Relaxed structures: In0.125Al0.875As0.875P0.125/AlAs on AlAs0.9375Sb0.0625(001)

Each layer is strained to the substrate's lattice, and an alloy is one quasirandom cell.

Bulk In0.125Al0.875As0.875P0.125, strained in its (001) plane (14 Al, 14 As, 2 In and 2 P atoms), relaxed in r2SCAN+rVV10:
32
Lattice="8.0568 0 0 0 8.0568 0 0 0 11.3631" pbc="T T T"
Al 4.054 0.031 0.687
Al 4.047 4 0.696
Al 8.045 4.044 0.732
In 8.04 8.035 0.723
As 2.025 4.022 2.119
As 6.037 4.035 2.142
As 2.123 0.007 2.204
As 5.937 0 2.228
Al 2.028 2.038 3.583
Al 6.03 2.034 3.579
Al 2.036 6.02 3.571
Al 6.024 6.028 3.565
As 4.034 2.033 5.007
As 8.05 2.023 4.985
As 4.046 6.022 4.984
As 8.04 6.034 4.961
Al 4.084 4.04 6.408
Al 7.992 4.036 6.411
Al 4.046 8.043 6.373
Al 8.034 8.05 6.379
As 2.024 4.116 7.71
As 2.017 7.968 7.737
As 6.033 0.009 7.827
P 6.02 4.02 7.802
In 2.072 2.028 9.243
Al 5.983 2.07 9.212
Al 2.035 6.025 9.209
Al 6.022 5.987 9.173
As 7.951 2.116 10.638
As 8.051 5.935 10.553
As 4.038 6.037 10.645
P 4.137 2.022 10.724

Bulk AlAs, strained in its (001) plane (AlAs), relaxed in r2SCAN+rVV10:
{"group": "I-4m2", "cell": {"a": 4.028, "c": 5.635}, "sites": [["Al", "2d", 0, 0.5, 0.75], ["As", "2b", 0, 0, 0.5]]}

A superlattice of the two layers (45 Al, 46 As, 3 In and 2 P atoms), relaxed in r2SCAN:
96
Lattice="8.0568 0 0 0 8.0568 0 0 0 33.952" pbc="T T T"
In 0.01 0.002 0.717
Al 4.017 0.002 0.728
Al 0.003 4.024 0.713
Al 4.022 4.025 0.722
As 2.009 4.026 2.145
As 6.045 4.019 2.123
As 5.947 0.008 2.21
As 2.107 0 2.251
Al 6.033 6.024 3.545
Al 2.024 2.041 3.604
Al 6.028 2.031 3.578
Al 2.022 6.014 3.602
As 4.038 2.033 5.011
As 8.042 2.023 4.993
As 4.057 6.019 4.977
As 8.026 6.031 4.975
Al 4.088 4.041 6.408
Al 7.988 4.033 6.419
Al 4.05 8.039 6.371
Al 8.029 8.05 6.384
As 2.026 4.116 7.709
As 2.019 7.967 7.733
As 6.031 0.009 7.83
P 6.019 4.018 7.806
In 2.072 2.027 9.245
Al 5.984 2.07 9.213
Al 2.036 6.025 9.206
Al 6.023 5.986 9.17
As 8.05 5.934 10.548
As 7.948 2.116 10.642
As 4.042 6.036 10.638
P 4.142 2.023 10.723
Al 4.064 0.029 12.042
Al 4.053 4.003 12.054
Al 8.043 4.047 12.095
In 8.03 8.03 12.086
As 2.129 0.007 13.538
As 2.03 4.025 13.467
As 6.035 4.044 13.512
As 5.932 8.048 13.603
Al 2.035 2.032 14.916
Al 6.028 2.037 14.937
Al 2.047 6.029 14.906
Al 6.017 6.025 14.959
As 0.009 2.017 16.313
As 0.016 6.043 16.308
As 4.025 2.036 16.355
As 4.017 6.025 16.369
Al 0.008 0 17.724
Al 4.026 0.005 17.743
Al 0.009 4.032 17.728
Al 4.024 4.027 17.779
As 2.011 0.003 19.149
As 6.05 0.001 19.138
As 2.003 4.028 19.163
As 6.057 4.03 19.15
Al 2.01 2.012 20.562
Al 6.05 2.013 20.552
Al 2.012 6.047 20.559
Al 6.048 6.046 20.553
As 4.032 2.015 21.959
As 8.056 2.013 21.968
As 0 6.045 21.966
As 4.031 6.044 21.96
Al 0 0 23.37
Al 4.03 0.001 23.368
Al 0 4.029 23.371
Al 4.03 4.029 23.369
As 2.013 0 24.773
As 6.045 0 24.774
As 2.014 4.029 24.778
As 6.043 4.029 24.779
Al 2.011 2.011 26.183
Al 6.046 2.011 26.183
Al 2.011 6.046 26.183
Al 6.045 6.046 26.183
As -0.001 2.012 27.598
As 4.029 2.004 27.582
As -0.001 6.045 27.597
As 4.029 6.053 27.581
Al 4.029 -0.001 29.005
Al 8.055 -0.001 29.013
Al 4.029 4.029 28.964
Al 8.055 4.029 29.004
As 2.036 4.03 30.381
As 6.019 4.029 30.388
As 2.018 8.055 30.42
As 6.038 8.056 30.424
Al 2.034 2.031 31.803
Al 6.02 2.029 31.813
Al 2.034 6.026 31.809
Al 6.02 6.027 31.816
As 0.004 2.112 33.158
As 0.002 5.944 33.164
As 4.021 2.013 33.256
As 4.023 6.043 33.261
